Relaxed point defects in ZnSiO3 (C2/c)

Each is one defect in a periodic cell, named by the atoms that it adds and removes. Nearby atoms may have rearranged, and its site needn't be the most stable one. Unless it was free, the lattice is the bulk crystal's, which may come from another functional.

N in place of one O atom (NO47Si16Zn16, charge +1, atomic moments summing to 1.5 μB), loosely relaxed in r2SCAN:
80
Lattice="-9.8002 0 0.0227 -3.8963 0 9.8454 -1.9481 9.2044 4.9227" pbc="T T T"
Zn -0.577 0.866 1.234
O -1.874 2.395 1.828
O -9.321 4.426 2.386
O -7.338 0.28 2.566
O -2.432 4.834 2.589
O -4.901 2.202 3.087
O -9.831 0.808 3.163
O -4.948 5.376 3.17
Si -4.379 0.769 3.618
Zn -1.459 2.165 3.687
Zn -6.311 3.589 3.72
Si -9.304 5.443 3.68
Zn -6.354 6.751 3.702
Si -8.306 0.788 3.777
Si -3.427 5.361 3.771
O -2.853 0.783 4.202
O -7.78 5.43 4.248
O -7.779 2.216 4.306
O -2.899 6.789 4.314
O -5.377 0.25 4.796
O -10.294 4.892 4.848
O -3.411 4.335 5.044
O -8.325 8.942 5.045
O -10.793 2.409 5.544
O -5.924 3.819 5.648
O -5.874 6.986 5.552
O -10.838 8.418 5.661
Si -10.265 3.832 6.095
Si -5.369 8.424 6.072
Zn -12.204 1.003 6.157
Zn -7.344 2.461 6.16
Si -4.4 3.821 6.233
Zn -7.314 5.603 6.177
Zn -12.228 6.996 6.177
Si -9.303 8.422 6.241
O -3.871 2.381 6.743
O -8.748 3.817 6.694
O -3.826 8.445 6.656
O -8.77 7.001 6.784
O -11.258 4.338 7.286
O -6.343 8.943 7.268
O -9.287 0.256 7.513
O -4.372 4.842 7.512
O -6.893 2.2 8.004
O -11.798 6.788 8.029
O -11.793 0.825 8.114
O -6.882 5.392 8.112
Si -6.383 0.763 8.522
Si -11.232 5.367 8.548
Zn -3.459 2.082 8.564
Zn -8.313 3.6 8.625
Zn -8.299 6.75 8.62
Zn -3.416 8.192 8.618
Si -10.266 0.776 8.705
Si -5.359 5.374 8.696
O -4.86 0.757 9.129
O -9.727 5.394 9.168
O -4.814 6.797 9.235
O -9.755 2.204 9.262
O -7.358 0.248 9.724
O -12.232 4.801 9.73
O -5.329 4.339 9.971
O -10.263 8.957 9.964
N -12.904 2.421 10.494
O -7.833 7 10.462
O -7.851 3.799 10.554
O -12.765 8.421 10.569
Si -7.318 8.434 10.996
Zn -9.238 2.431 11.091
Si -6.334 3.823 11.149
Si -12.194 3.929 11.098
Zn -9.238 5.64 11.085
Zn -4.394 7.081 11.088
Si -11.241 8.43 11.162
O -10.694 3.768 11.638
O -5.803 8.433 11.607
O -10.709 6.999 11.694
O -8.331 8.946 12.17
O -13.742 6.854 12.968
Zn -5.399 8.183 13.545

N in place of one O atom (NO47Si16Zn16, charge +3), loosely relaxed in r2SCAN:
80
Lattice="-9.8002 0 0.0227 -3.8963 0 9.8454 -1.9481 9.2044 4.9227" pbc="T T T"
O -8.776 1.7 1.248
Zn -0.932 0.758 1.367
O -1.849 2.426 1.907
O -7.358 0.129 2.697
O -5.045 2.185 3.047
O -4.875 5.484 3.125
O -9.937 0.648 3.23
Si -4.502 0.807 3.652
Zn -6.496 3.552 3.679
Si -9.325 5.415 3.658
Si -3.357 5.394 3.677
Zn -6.388 6.677 3.673
Si -8.4 0.709 3.816
Zn -1.494 2.136 3.771
O -2.964 0.738 4.103
O -7.796 5.34 4.219
O -7.884 2.177 4.269
O -2.803 6.772 4.388
O -10.284 4.65 4.711
O -5.473 0.26 4.83
O -3.384 4.308 4.924
O -8.367 8.932 5.131
O -5.982 6.969 5.528
O -10.852 2.291 5.645
O -5.921 3.764 5.581
Zn -2.45 0.864 6.14
Zn -7.327 2.337 6.115
Si -10.259 3.737 6.069
Si -4.379 3.78 6.109
Si -5.468 8.374 6.055
Zn -7.298 5.386 6.15
Zn -2.942 6.542 6.285
O -3.883 2.353 6.673
O -8.735 3.726 6.666
Si -8.372 8.49 6.653
O -4.006 8.319 6.751
O -8.511 6.929 6.867
O -11.223 4.424 7.194
O -6.689 8.904 7.185
O -4.265 4.928 7.328
O -9.36 0.2 7.613
O -11.686 6.892 7.866
O -6.84 2.109 7.963
O -6.758 5.214 8.069
O -11.914 0.682 8.234
Si -11.121 5.479 8.434
Zn -3.547 2.086 8.502
Si -6.362 0.696 8.555
Zn -8.279 3.473 8.577
Si -5.24 5.286 8.64
Zn -8.1 6.507 8.693
Zn -13.129 8.115 8.707
Si -10.363 0.745 8.768
O -9.657 5.378 9.122
O -4.833 0.672 9.224
O -4.769 6.708 9.238
O -9.86 2.202 9.273
O -12.174 5.067 9.623
O -7.357 0.276 9.794
O -5.19 4.187 9.876
O -10.322 8.981 10.076
N -12.687 2.644 10.288
O -7.751 3.751 10.467
O -7.793 6.962 10.49
O -12.847 8.407 10.641
Zn -9.225 2.587 11.048
Si -12.089 4.224 10.973
Si -7.333 8.407 11.01
Si -6.25 3.818 11.092
Zn -9.284 5.718 11.074
Zn -4.428 6.988 11.13
Si -11.32 8.419 11.234
O -10.63 3.972 11.58
O -5.795 8.44 11.555
O -10.803 6.959 11.694
O -13.194 4.595 12.065
O -6.266 4.938 12.299
O -8.304 8.825 12.257
O -13.791 6.865 13.073
Zn -5.433 8.187 13.509

N in place of one O atom (NO47Si16Zn16, charge +2, atomic moments summing to 0.8 μB), loosely relaxed in r2SCAN:
80
Lattice="-9.8002 0 0.0227 -3.8963 0 9.8454 -1.9481 9.2044 4.9227" pbc="T T T"
O -8.742 1.586 1.235
Zn -0.796 0.823 1.327
O -1.865 2.417 1.893
O -7.321 0.069 2.762
O -5.061 2.189 3.048
O -4.884 5.486 3.136
O -9.947 0.61 3.288
Si -4.502 0.816 3.649
Zn -6.52 3.574 3.679
Si -9.323 5.416 3.653
Si -3.37 5.393 3.695
Zn -6.378 6.696 3.685
Si -8.398 0.708 3.811
Zn -11.277 2.116 3.772
O -2.969 0.758 4.113
O -7.793 5.361 4.227
O -7.888 2.181 4.262
O -2.809 6.773 4.389
O -10.277 4.685 4.741
O -5.462 0.253 4.825
O -3.399 4.316 4.947
O -8.359 8.95 5.132
O -5.948 6.981 5.536
O -10.855 2.304 5.628
O -5.934 3.763 5.587
Si -5.437 8.398 6.049
Zn -2.449 0.868 6.139
Zn -7.343 2.322 6.111
Si -10.265 3.741 6.077
Si -4.394 3.778 6.126
Zn -7.296 5.389 6.15
Zn -2.95 6.576 6.285
Si -8.362 8.497 6.649
O -3.894 2.35 6.678
O -8.739 3.721 6.673
O -3.974 8.361 6.734
O -8.502 6.931 6.836
O -11.235 4.393 7.219
O -6.672 8.916 7.177
O -4.287 4.926 7.343
O -9.344 0.211 7.614
O -11.698 6.866 7.87
O -6.822 2.106 7.95
O -6.776 5.238 8.064
O -11.887 0.67 8.19
Si -6.34 0.686 8.534
Zn -3.498 2.124 8.51
Si -11.16 5.452 8.462
Zn -8.263 3.45 8.585
Si -5.263 5.315 8.648
Zn -8.154 6.508 8.677
Zn -13.11 8.141 8.697
Si -10.357 0.756 8.763
O -9.683 5.37 9.125
O -4.814 0.632 9.167
O -4.776 6.746 9.215
O -9.807 2.197 9.251
O -12.198 5.076 9.663
O -7.346 0.274 9.767
O -5.243 4.258 9.902
O -10.302 9.002 10.096
N -12.673 2.628 10.248
O -7.775 3.753 10.484
O -7.819 6.948 10.475
O -12.831 8.4 10.646
Si -12.143 4.116 10.958
Si -7.336 8.387 10.993
Zn -9.285 2.603 11.051
Si -6.27 3.819 11.105
Zn -9.32 5.686 11.081
Zn -4.401 6.977 11.117
Si -11.305 8.429 11.239
O -5.799 8.406 11.536
O -10.655 3.987 11.593
O -10.782 6.978 11.71
O -13.198 4.575 12.088
O -8.31 8.819 12.232
O -6.282 4.919 12.33
O -13.798 6.864 13.069
Zn -5.436 8.209 13.496

N in place of one O atom (NO47Si16Zn16, atomic moments summing to 0.7 μB), loosely relaxed in r2SCAN:
80
Lattice="-9.8002 0 0.0227 -3.8963 0 9.8454 -1.9481 9.2044 4.9227" pbc="T T T"
Zn -10.239 1.031 1.249
O -1.941 2.415 1.852
O -9.305 4.344 2.343
O -7.291 0.202 2.598
O -4.964 2.198 3.087
N -9.873 0.788 3.157
O -4.953 5.397 3.185
Si -4.429 0.774 3.629
Si -9.294 5.37 3.617
Zn -1.482 2.095 3.694
Zn -6.366 3.617 3.698
Zn -6.375 6.753 3.7
Si -8.27 0.741 3.787
Si -3.433 5.388 3.78
O -2.92 0.795 4.239
O -7.775 5.372 4.215
O -7.778 2.189 4.305
O -2.895 6.814 4.308
O -5.411 0.257 4.826
O -10.28 4.846 4.803
O -8.291 8.944 5.047
O -3.425 4.356 5.05
O -5.945 6.995 5.546
O -10.843 2.411 5.567
O -5.93 3.803 5.644
O -10.786 8.374 5.629
Si -10.279 3.831 6.086
Si -5.394 8.408 6.094
Zn -2.451 1.011 6.16
Zn -7.333 2.435 6.166
Si -4.407 3.826 6.238
Zn -7.335 5.573 6.162
Zn -12.233 7.063 6.176
Si -9.272 8.396 6.23
O -8.755 3.792 6.678
O -3.885 8.344 6.695
O -3.875 2.398 6.771
O -8.744 6.97 6.768
O -11.254 4.389 7.269
O -6.375 8.946 7.282
O -9.283 0.25 7.508
O -4.386 4.85 7.512
O -6.886 2.196 8.019
O -11.754 6.846 8.027
O -11.79 0.788 8.111
O -6.889 5.391 8.106
Si -11.232 5.409 8.549
Si -6.345 0.776 8.569
Zn -3.408 2.149 8.606
Zn -8.314 3.605 8.623
Zn -8.292 6.755 8.623
Zn -13.203 8.251 8.628
Si -10.267 0.773 8.701
Si -5.368 5.39 8.698
O -9.713 5.402 9.145
O -4.826 0.806 9.17
O -9.73 2.199 9.236
O -4.826 6.82 9.215
O -12.223 4.88 9.733
O -7.334 0.244 9.751
O -5.357 4.379 9.987
O -10.23 8.923 9.986
O -12.731 2.418 10.458
O -7.853 7.003 10.478
O -7.872 3.826 10.561
O -12.756 8.414 10.554
Si -12.205 3.845 10.999
Si -7.32 8.427 11.018
Zn -9.277 2.454 11.082
Zn -9.273 5.598 11.086
Zn -4.378 7.06 11.06
Si -6.353 3.847 11.165
Si -11.241 8.418 11.166
O -10.688 3.825 11.598
O -5.795 8.415 11.603
O -10.716 6.991 11.701
O -8.294 8.948 12.219
O -6.341 4.878 12.433
O -13.718 6.799 12.925
Zn -15.144 8.184 13.554

N in place of one O atom (NO47Si16Zn16, charge -1), loosely relaxed in r2SCAN:
80
Lattice="-9.8002 0 0.0227 -3.8963 0 9.8454 -1.9481 9.2044 4.9227" pbc="T T T"
Zn -0.561 0.978 1.193
O -1.976 2.337 1.785
O -7.305 0.305 2.488
N -9.451 4.091 2.606
O -2.524 4.728 2.712
O -4.921 2.223 3.15
O -9.793 0.804 3.161
O -5.01 5.371 3.233
Zn -10.586 2.664 3.439
Si -4.319 0.781 3.578
Si -8.268 0.723 3.739
Zn -6.409 3.59 3.735
Si -9.343 5.367 3.695
Si -3.496 5.373 3.837
Zn -6.406 6.758 3.756
O -2.822 0.727 4.174
O -7.805 5.443 4.297
O -2.941 6.822 4.284
O -7.732 2.104 4.379
O -5.336 0.106 4.668
O -8.313 8.889 4.932
O -10.305 5.108 5.035
O -3.474 4.466 5.189
O -10.787 2.569 5.405
O -5.869 6.966 5.604
O -10.794 8.361 5.602
O -5.973 3.808 5.685
Zn -12.119 1.168 6.016
Si -5.319 8.425 6.023
Zn -7.385 2.439 6.22
Si -10.307 3.915 6.159
Zn -7.334 5.609 6.212
Zn -12.2 7.016 6.161
Si -9.271 8.426 6.177
Si -4.46 3.808 6.297
O -3.797 8.44 6.611
O -3.879 2.363 6.719
O -8.783 3.808 6.747
O -8.72 7.049 6.809
O -6.304 9.082 7.13
O -9.223 0.321 7.411
O -11.306 4.263 7.407
O -4.457 4.731 7.639
O -11.716 0.861 7.972
O -11.871 6.747 8.026
O -6.853 2.231 8.057
O -6.947 5.391 8.149
Si -6.304 0.768 8.469
Si -10.228 0.778 8.627
Zn -13.164 2.109 8.59
Si -11.34 5.353 8.648
Zn -3.445 8.359 8.589
Zn -8.307 3.598 8.672
Zn -8.386 6.752 8.667
Si -5.43 5.396 8.762
O -4.792 0.745 9.072
O -9.801 5.414 9.202
O -4.86 6.841 9.186
O -9.679 2.152 9.268
O -7.294 0.123 9.585
O -12.3 4.864 9.876
O -10.218 8.821 9.871
O -5.447 4.457 10.09
O -12.791 2.359 10.445
O -7.873 6.947 10.511
O -12.716 8.394 10.543
O -7.938 3.816 10.61
Si -7.282 8.391 10.938
Zn -9.339 2.425 11.145
Si -12.337 3.769 11.14
Zn -9.312 5.562 11.131
Zn -14.134 7.058 11.056
Si -11.199 8.412 11.12
Si -6.416 3.793 11.215
O -10.756 3.755 11.648
O -5.796 8.353 11.58
O -10.676 7.024 11.745
O -8.282 9.065 12.038
O -13.729 6.788 12.914
Zn -5.377 8.141 13.494
